Relaxed surfaces of GaLiHgS3 (Cc)

Miller indices refer to the conventional cell with roughly a = 12.0 Å, b = 6.9 Å, c = 6.5 Å, beta = 90.2°. A slab's termination, or an adsorbate's site, needn't be the most stable one. Unless it was free, the lattice is the bulk crystal's, which may come from another functional.

A (010) slab (6 Ga, 6 Hg, 6 Li and 18 S atoms), relaxed in r2SCAN:
36
Lattice="6.4141 0 0 -0.0347 11.9037 0 0 0 22.4259" pbc="T T F"
S 5.373 11.747 6.95
S 5.702 4.13 7.051
S 5.852 7.751 7.161
Li 3.376 3.992 7.462
Hg 3.625 8.229 7.818
Ga 3.404 11.88 7.821
Hg 6.233 1.949 8.073
S 2.472 1.9 8.291
Ga 6.317 5.865 8.31
Li 6.274 9.915 8.251
S 2.227 10.103 8.425
S 2.259 5.917 8.491
S 5.405 5.851 10.463
Ga 3.062 5.888 10.643
S 5.493 10.099 10.577
S 5.732 1.856 10.717
Li 3.096 9.925 10.744
Hg 3.197 2.057 10.843
Hg 6.386 8.009 11.583
Li 6.321 3.973 11.682
S 2.507 7.808 11.709
S 2.304 4.148 11.849
Ga 6.252 11.84 11.783
S 2.18 11.802 11.963
S 5.448 11.869 13.935
S 5.452 4.151 14
S 5.662 7.851 14.135
Ga 3.092 11.817 14.116
Li 3.084 3.963 14.175
Hg 3.009 7.901 14.353
Hg 0.435 2.277 14.608
Ga 0.214 5.928 14.605
Li 0.151 9.944 14.964
S 2.662 1.799 15.265
S 2.477 10.082 15.375
S 2.183 5.795 15.476

A (110) slab (4 Ga, 4 Hg, 4 Li and 12 S atoms), relaxed in r2SCAN with the first 8 atoms held:
24
Lattice="6.4141 0 0 -0.0173 6.8738 0 0 0 24.3313" pbc="T T F"
S 2.399 6.44 11.03
Hg 3.211 4.072 11.118
Li 0.008 6.354 11.132
S 5.776 4.01 11.306
Li 3.233 0.588 13.049
S 5.624 0.719 13.025
Ga 6.357 2.826 13.154
S 2.276 2.853 13.261
S 5.775 4.027 6.958
S 2.307 6.328 7.225
Li 3.421 4.167 7.31
Ga 0.194 5.882 7.697
S 5.5 0.425 9
S 2.632 2.674 8.986
Ga 3.124 0.46 9.127
Hg 0.073 2.89 9.188
S 5.482 3.876 14.988
S 2.61 6.25 14.973
Ga 3.136 4.094 15.068
Hg 0.079 6.457 15.164
Li 0.145 2.447 16.786
Hg 3.808 1.266 16.999
S 2.371 3.149 16.96
S 5.859 0.229 17.457

A (310) slab (6 Ga, 6 Hg, 6 Li and 18 S atoms), relaxed in r2SCAN with the first 12 atoms held:
36
Lattice="6.4141 0 0 -0.0173 11.9097 0 0 0 22.4682" pbc="T T F"
S 2.417 1.07 10.507
Li 0.026 1.047 10.638
Hg 0.004 8.932 10.59
Ga 6.357 4.955 10.716
S 2.569 8.744 10.652
S 2.276 5.032 10.796
Li 3.233 2.964 11.744
S 5.624 3.066 11.658
S 5.483 6.79 11.81
Ga 3.15 6.897 11.836
Hg 3.211 10.973 11.767
S 5.776 11.013 11.961
S 2.561 7.039 6.635
S 2.831 2.695 7.077
Li 0.307 7.06 7.258
S 2.294 10.95 7.331
Hg 0.688 3.362 7.739
Ga 0.181 10.939 7.906
Li 3.142 8.821 8.108
S 5.598 9.005 8.182
S 5.533 0.903 8.33
Ga 3.171 0.888 8.374
Hg 2.906 5.619 8.439
S 5.682 5.109 8.549
Hg 6.391 3.225 14.034
S 2.393 7.016 13.953
S 2.601 2.966 14.113
Ga 6.25 10.811 14.205
S 2.252 11.003 14.265
Li 0.04 6.924 14.381
Ga 3.391 1.007 14.552
Hg 3.933 5.501 14.958
Li 3.439 9.001 14.959
S 5.502 0.858 15.17
S 5.735 9 15.276
S 6.006 4.879 15.811

A (201) slab (6 Ga, 6 Hg, 6 Li and 18 S atoms), relaxed in r2SCAN with the first 15 atoms held:
36
Lattice="6.8772 0 0 -3.4386 8.7629 0 0 0 27.8573" pbc="T T F"
S 1.152 6.017 11.427
Li -1.107 6.701 11.889
S 5.567 1.256 12.074
Hg 1.178 1.627 12.618
S 4.454 4.74 12.6
Ga 2.318 5.36 13.216
S -1.152 8.371 13.605
Li 4.545 0.292 14.067
S 1.31 3.61 14.252
Hg -1.178 3.981 14.797
S 2.424 7.094 14.779
Ga -2.318 7.713 15.395
S 4.59 1.962 15.783
Li 2.332 2.646 16.245
S -1.31 5.964 16.431
S 1.294 1.917 7.145
Li 5.894 1.512 7.461
S 0.892 8.598 8.098
Ga 2.379 0.783 8.649
Li 1.047 3.507 8.88
S 5.482 3.519 9.072
Hg -1.853 5.799 9.18
S -2.269 7.948 9.926
Hg 1.855 8.131 10.307
S 2.41 2.362 10.5
Ga 4.506 2.96 11.08
Hg 1.101 6.404 16.914
S 1.133 0.656 16.974
Ga 5.896 1.268 17.47
S 2.261 4.346 18.024
Li 4.583 4.663 18.152
S 1.685 8.195 18.656
S -1.071 2.902 19.12
Ga 1.115 3.045 19.359
Hg 3.386 0.613 19.697
S 1.91 1.842 21.008
